Relaxed structures from a DFT study of the aqueous cleavage of the Si-Si bond of Si(OH)F-Si on an edge of a ten-atom cage cut from silicon and capped with H, as on a (100) face (a cluster model of silicon) by F⁻; 3 further explicit waters

They can include metastable forms and fragments. Learned potentials proposed many of the starting structures.

The reactants' complex (2 F, 21 H, 4 O and 10 Si atoms, charge -1, singlet), relaxed in B3LYP-D4 in a continuum of water:
37
pbc="F F F"
O 1.68 -1.039 1.862
Si 1.632 -0.249 0.435
F 3.092 0.475 0.204
Si 1.354 -1.788 -1.319
Si 1.595 -0.609 -3.336
Si -0.006 1.103 -3.456
Si -2.154 0.164 -3.327
Si -2.403 -0.985 -1.293
Si -0.805 -2.703 -1.221
Si -2.122 0.555 0.456
Si 0.033 1.48 0.368
Si 0.284 2.607 -1.676
F 1.517 0.302 3.924
O -0.973 -0.217 4.481
O -0.624 -2.482 2.83
O 2.752 2.541 3.343
H 1.633 -0.488 2.734
H 2.384 -2.862 -1.217
H 2.965 -0.03 -3.42
H 1.418 -1.537 -4.487
H 0.145 1.831 -4.75
H -2.362 -0.774 -4.465
H -3.178 1.241 -3.426
H -3.771 -1.576 -1.222
H -1.007 -3.59 -2.401
H -0.964 -3.528 0.005
H -2.362 -0.089 1.775
H -3.123 1.646 0.292
H 0.24 2.424 1.504
H 1.637 3.225 -1.75
H -0.725 3.698 -1.782
H -1.521 0.401 3.975
H -0.033 0.055 4.29
H -0.855 -1.746 3.44
H 0.173 -2.143 2.378
H 2.192 2.984 2.69
H 2.263 1.705 3.564

The products' complex (2 F, 21 H, 4 O and 10 Si atoms, charge -1, singlet), relaxed in B3LYP-D4 in a continuum of water:
37
pbc="F F F"
O 0.733 2.646 0.014
Si -0.576 1.749 -0.557
F 0.31 0.242 -0.237
Si -2.192 0.875 0.893
Si -1.2 0.474 2.979
Si 0.448 -1.198 2.939
Si -0.497 -3.189 2.144
Si -1.298 -2.84 -0.03
Si -2.944 -1.166 0.015
Si 0.514 -2.417 -1.467
Si 2.506 -1.728 -0.426
Si 2.356 -0.675 1.669
F -1.426 3.195 -0.874
O 0.156 3.387 -3.928
O -0.598 1.384 -2.207
O 1.629 4.578 -1.827
H 1.355 3.947 -1.125
H -3.386 1.747 1.113
H -0.596 1.733 3.506
H -2.228 0.049 3.975
H 0.895 -1.419 4.348
H -1.609 -3.621 3.038
H 0.525 -4.275 2.143
H -1.954 -4.099 -0.498
H -4.082 -1.698 0.822
H -3.464 -0.963 -1.368
H 0.133 -1.452 -2.535
H 0.805 -3.7 -2.176
H 3.225 -0.813 -1.359
H 3.539 -1.111 2.472
H 2.502 0.799 1.513
H 1.471 2.099 0.322
H 0.711 2.987 -4.613
H -0.134 2.631 -3.361
H -0.176 0.538 -2.424
H 3.377 -2.932 -0.27
H 1.169 4.236 -2.625

An intermediate (2 F, 21 H, 4 O and 10 Si atoms, charge -1, singlet), relaxed in B3LYP-D4 in a continuum of water:
37
pbc="F F F"
O 3.146 -0.079 0.235
Si 1.477 -0.405 0.202
F 1.285 0.792 1.561
Si 0.426 -2.052 1.526
Si -1.181 -1.029 2.894
Si -2.694 0.192 1.573
Si -3.773 -1.319 0.135
Si -2.195 -2.351 -1.264
Si -0.691 -3.539 0.096
Si -1.153 -0.673 -2.539
Si -0.036 0.83 -1.125
Si -1.654 1.829 0.248
F 1.787 -1.53 -1.09
O 1.957 3.382 1.204
O 3.295 3.665 -1.26
O 4.048 1.071 -2.094
H 3.754 0.583 -1.287
H 1.387 -2.816 2.38
H -0.546 -0.136 3.903
H -1.97 -2.045 3.652
H -3.716 0.836 2.453
H -4.499 -2.35 0.932
H -4.788 -0.6 -0.688
H -2.903 -3.302 -2.173
H -1.478 -4.548 0.864
H 0.272 -4.296 -0.752
H -2.216 0.011 -3.332
H -0.215 -1.291 -3.518
H 0.624 1.881 -1.958
H -1.059 2.885 1.115
H -2.718 2.489 -0.565
H 1.694 2.448 1.365
H 1.117 3.864 1.161
H 3.537 2.764 -1.568
H 2.82 3.525 -0.411
H 3.395 0.556 0.924
H 3.463 0.756 -2.799

An intermediate (2 F, 21 H, 4 O and 10 Si atoms, charge -1, singlet), relaxed in B3LYP-D4 in a continuum of water:
37
pbc="F F F"
O -1.703 2.218 0.438
Si -0.233 2.757 0.836
F -0.055 2.671 2.444
Si 1.616 1.964 -0.346
Si 0.92 0.803 -2.268
Si 0.738 -1.515 -1.98
Si 2.869 -2.202 -1.28
Si 3.209 -1.491 0.928
Si 3.168 0.857 1.038
Si 1.444 -2.274 2.258
Si -0.56 -1.116 1.794
Si -0.883 -2.03 -0.361
F -0.277 4.365 0.59
O -3.273 0.793 1.926
O -4.69 -0.112 -0.248
O -3.179 1.575 -1.819
H -2.554 1.855 -1.113
H 2.277 3.219 -0.822
H 1.946 1.085 -3.315
H -0.356 1.405 -2.748
H 0.462 -2.089 -3.336
H 3.917 -1.658 -2.193
H 2.98 -3.689 -1.334
H 4.577 -1.912 1.37
H 2.92 1.29 2.443
H 4.508 1.396 0.658
H 1.332 -3.755 2.065
H 1.892 -2.114 3.68
H 0.149 0.142 1.303
H -2.186 -1.608 -0.97
H -0.969 -3.526 -0.317
H -3.842 0.402 1.214
H -2.303 1.688 1.068
H -4.397 -1.02 -0.425
H -2.661 0.062 2.186
H -2.626 1.123 -2.474
H -4.179 0.441 -0.89

A reactant or product on its own (2 F, 16 H, 1 O and 10 Si atoms, singlet), relaxed in B3LYP-D4 in a continuum of water:
29
pbc="F F F"
O -0.754 2.573 -2.873
Si 0.502 1.62 -3.259
F 1.364 2.32 -4.434
F -0.045 0.282 -3.986
Si 1.784 1.146 -1.373
Si 0.718 2.226 0.416
Si -1.386 1.262 0.873
Si -1.272 0.356 3.036
Si 0.432 -1.26 3.08
Si -0.09 -2.986 1.577
Si -0.238 -2.096 -0.59
Si -1.935 -0.475 -0.607
Si 1.869 -1.188 -1.141
H -1.435 2.832 -3.515
H 3.136 1.712 -1.634
H 0.564 3.667 0.081
H 1.584 2.119 1.621
H -2.429 2.326 0.808
H -2.566 -0.283 3.402
H -0.991 1.437 4.022
H 0.627 -1.794 4.457
H 1.705 -0.622 2.646
H 0.955 -4.047 1.616
H -1.39 -3.6 1.967
H -0.562 -3.174 -1.568
H -3.205 -1.107 -0.152
H -2.152 0.044 -1.983
H 2.363 -1.775 -2.416
H 2.848 -1.515 -0.07
